Relaxed structures from a DFT study of these cases:
- B in place of one Al atom in the top plane of the Al-terminated RuAl(100) surface
- B in place of one Al atom 2.8 Å below the Al-terminated RuAl(100) surface
- B in place of one Al atom 5.8 Å below the Al-terminated RuAl(100) surface

They can include metastable forms, forms that only their symmetry keeps from distorting, and reference structures, such as a clean host or a free molecule. Many lattices were held, and may come from another functional. Learned potentials proposed many of the starting structures, and made any amorphous part.

A slab (39 Al, 1 B and 32 Ru atoms), relaxed in rev-vdW-DF2 with the first 24 atoms held:
72
Lattice="8.4615 0 0 0 8.4615 0 0 0 25.5" pbc="T T F"
Al 0 0 5.5
Al 4.231 0 5.5
Al 2.115 2.115 5.5
Al 6.346 2.115 5.5
Al 0 4.231 5.5
Al 4.231 4.231 5.5
Al 2.115 6.346 5.5
Al 6.346 6.346 5.5
Ru 2.115 0 6.996
Ru 6.346 0 6.996
Ru 0 2.115 6.996
Ru 4.231 2.115 6.996
Ru 2.115 4.231 6.996
Ru 6.346 4.231 6.996
Ru 0 6.346 6.996
Ru 4.231 6.346 6.996
Al 0 0 8.492
Al 4.231 0 8.492
Al 2.115 2.115 8.492
Al 6.346 2.115 8.492
Al 0 4.231 8.492
Al 4.231 4.231 8.492
Al 2.115 6.346 8.492
Al 6.346 6.346 8.492
Ru 2.115 0 9.989
Ru 6.346 0 9.989
Ru 0 2.117 9.986
Ru 4.23 2.116 9.989
Ru 2.114 4.231 9.986
Ru 6.347 4.231 9.986
Ru 0 6.345 9.986
Ru 4.23 6.346 9.989
Al -0.001 0.001 11.469
Al 4.23 0 11.473
Al 2.113 2.117 11.477
Al 6.347 2.118 11.476
Al 4.23 4.231 11.469
Al 8.461 4.231 11.476
Al 2.113 6.345 11.476
Al 6.347 6.345 11.476
Ru 2.099 0.001 12.966
Ru 6.362 0.001 12.966
Ru 4.23 2.132 12.967
Ru 8.46 2.115 12.971
Ru 2.115 4.232 12.971
Ru 6.344 4.232 12.971
Ru 4.23 6.33 12.966
Ru 8.46 6.348 12.971
Al 4.231 0 14.33
Al 8.46 0.001 14.464
Al 2.114 2.116 14.458
Al 6.345 2.116 14.458
Al -0.001 4.231 14.454
Al 4.23 4.232 14.464
Al 2.115 6.347 14.458
Al 6.345 6.347 14.458
Ru -0.001 2.101 16.01
Ru 2.13 4.231 16.01
Ru 6.333 4.231 16.01
Ru -0.001 6.36 16.009
Ru 2.185 0 16.053
Ru 6.276 0 16.055
Ru 4.23 2.046 16.054
Ru 4.23 6.416 16.055
B 4.23 0 16.572
Al 0 -0.001 17.286
Al 2.108 2.123 17.297
Al 6.353 2.123 17.297
Al 0.001 4.23 17.264
Al 4.232 4.23 17.287
Al 2.107 6.339 17.297
Al 6.353 6.339 17.297

A slab (39 Al, 1 B and 32 Ru atoms), relaxed in rev-vdW-DF2 with the first 24 atoms held:
72
Lattice="8.4615 0 0 0 8.4615 0 0 0 25.5" pbc="T T F"
Al 0 0 5.5
Al 4.231 0 5.5
Al 2.115 2.115 5.5
Al 6.346 2.115 5.5
Al 0 4.231 5.5
Al 4.231 4.231 5.5
Al 2.115 6.346 5.5
Al 6.346 6.346 5.5
Ru 2.115 0 6.996
Ru 6.346 0 6.996
Ru 0 2.115 6.996
Ru 4.231 2.115 6.996
Ru 2.115 4.231 6.996
Ru 6.346 4.231 6.996
Ru 0 6.346 6.996
Ru 4.231 6.346 6.996
Al 0 0 8.492
Al 4.231 0 8.492
Al 2.115 2.115 8.492
Al 6.346 2.115 8.492
Al 0 4.231 8.492
Al 4.231 4.231 8.492
Al 2.115 6.346 8.492
Al 6.346 6.346 8.492
Ru 2.108 -0.001 9.988
Ru 6.356 0 9.988
Ru 0.001 2.11 9.99
Ru 4.232 2.123 9.988
Ru 2.121 4.23 9.99
Ru 6.343 4.23 9.991
Ru 0.001 6.35 9.991
Ru 4.232 6.337 9.988
Al 4.232 8.461 11.408
Al 2.13 2.101 11.477
Al 6.334 2.101 11.478
Al 0.002 4.23 11.467
Al 4.233 4.23 11.502
Al 2.13 6.358 11.478
Al 6.334 6.359 11.478
Al 0.001 8.46 11.502
Ru 6.341 4.229 12.95
Ru 4.233 2.006 13.023
Ru 0.003 2.106 12.95
Ru 2.126 4.229 12.95
Ru 0.003 6.352 12.95
Ru 4.234 6.453 13.024
Ru 2.225 8.46 13.023
Ru 6.24 8.46 13.024
Al 2.075 2.157 14.425
Al 6.393 2.157 14.424
Al 0.004 4.228 14.427
Al 4.234 4.229 14.401
Al 2.076 6.3 14.424
Al 6.394 6.3 14.425
Al 0.003 8.459 14.401
B 4.235 8.46 14.484
Ru 4.235 2.047 15.874
Ru 4.236 6.408 15.876
Ru 2.185 8.458 15.875
Ru 6.287 8.459 15.876
Ru 0.005 2.106 16.014
Ru 2.127 4.228 16.014
Ru 6.345 4.227 16.014
Ru 0.005 6.349 16.014
Al 2.156 2.077 17.216
Al 6.315 2.077 17.217
Al 4.236 4.227 17.193
Al 2.156 6.379 17.217
Al 6.316 6.378 17.217
Al 0.005 8.458 17.193
Al 4.236 8.459 17.232
Al 0.004 4.228 17.257

A slab (39 Al, 1 B and 32 Ru atoms), relaxed in rev-vdW-DF2 with the first 24 atoms held:
72
Lattice="8.4615 0 0 0 8.4615 0 0 0 25.5" pbc="T T F"
Al 0 0 5.5
Al 4.231 0 5.5
Al 2.115 2.115 5.5
Al 6.346 2.115 5.5
Al 0 4.231 5.5
Al 4.231 4.231 5.5
Al 2.115 6.346 5.5
Al 6.346 6.346 5.5
Ru 2.115 0 6.996
Ru 6.346 0 6.996
Ru 0 2.115 6.996
Ru 4.231 2.115 6.996
Ru 2.115 4.231 6.996
Ru 6.346 4.231 6.996
Ru 0 6.346 6.996
Ru 4.231 6.346 6.996
Al 0 0 8.492
Al 4.231 0 8.492
Al 2.115 2.115 8.492
Al 6.346 2.115 8.492
Al 0 4.231 8.492
Al 4.231 4.231 8.492
Al 2.115 6.346 8.492
Al 6.346 6.346 8.492
Ru 4.231 2.095 9.955
Ru 2.096 4.231 9.955
Ru 6.366 4.23 9.955
Ru 4.231 6.366 9.955
Ru 2.014 -0.001 10.063
Ru 6.447 0 10.062
Ru 0 2.015 10.061
Ru 0.001 6.447 10.063
B 8.456 0.005 11.434
Al 2.171 2.171 11.45
Al 4.232 4.229 11.45
Al 6.29 6.29 11.45
Al 6.292 2.169 11.45
Al 0 4.229 11.453
Al 2.173 6.289 11.45
Al 4.232 8.461 11.453
Ru 0.001 2.006 12.841
Ru 0.001 6.455 12.839
Ru 2.006 8.461 12.839
Ru 6.455 8.46 12.841
Ru 4.231 2.099 12.953
Ru 2.101 4.23 12.953
Ru 6.362 4.23 12.953
Ru 4.231 6.36 12.953
Al 2.102 2.101 14.398
Al 6.361 2.1 14.398
Al 0.001 4.23 14.381
Al 4.231 4.229 14.41
Al 2.102 6.359 14.397
Al 6.36 6.359 14.398
Al 4.231 8.46 14.381
Al 0 0 14.455
Ru 0.001 6.344 15.949
Ru 2.117 8.46 15.949
Ru 0.001 2.116 15.952
Ru 4.231 2.108 15.962
Ru 2.111 4.23 15.962
Ru 6.352 4.229 15.962
Ru 4.231 6.35 15.962
Ru 6.345 8.46 15.952
Al 2.115 2.113 17.215
Al 6.347 2.113 17.216
Al 0.001 4.23 17.216
Al 4.231 4.229 17.214
Al 2.115 6.346 17.215
Al 6.348 6.345 17.215
Al 0.001 8.46 17.221
Al 4.231 8.46 17.216
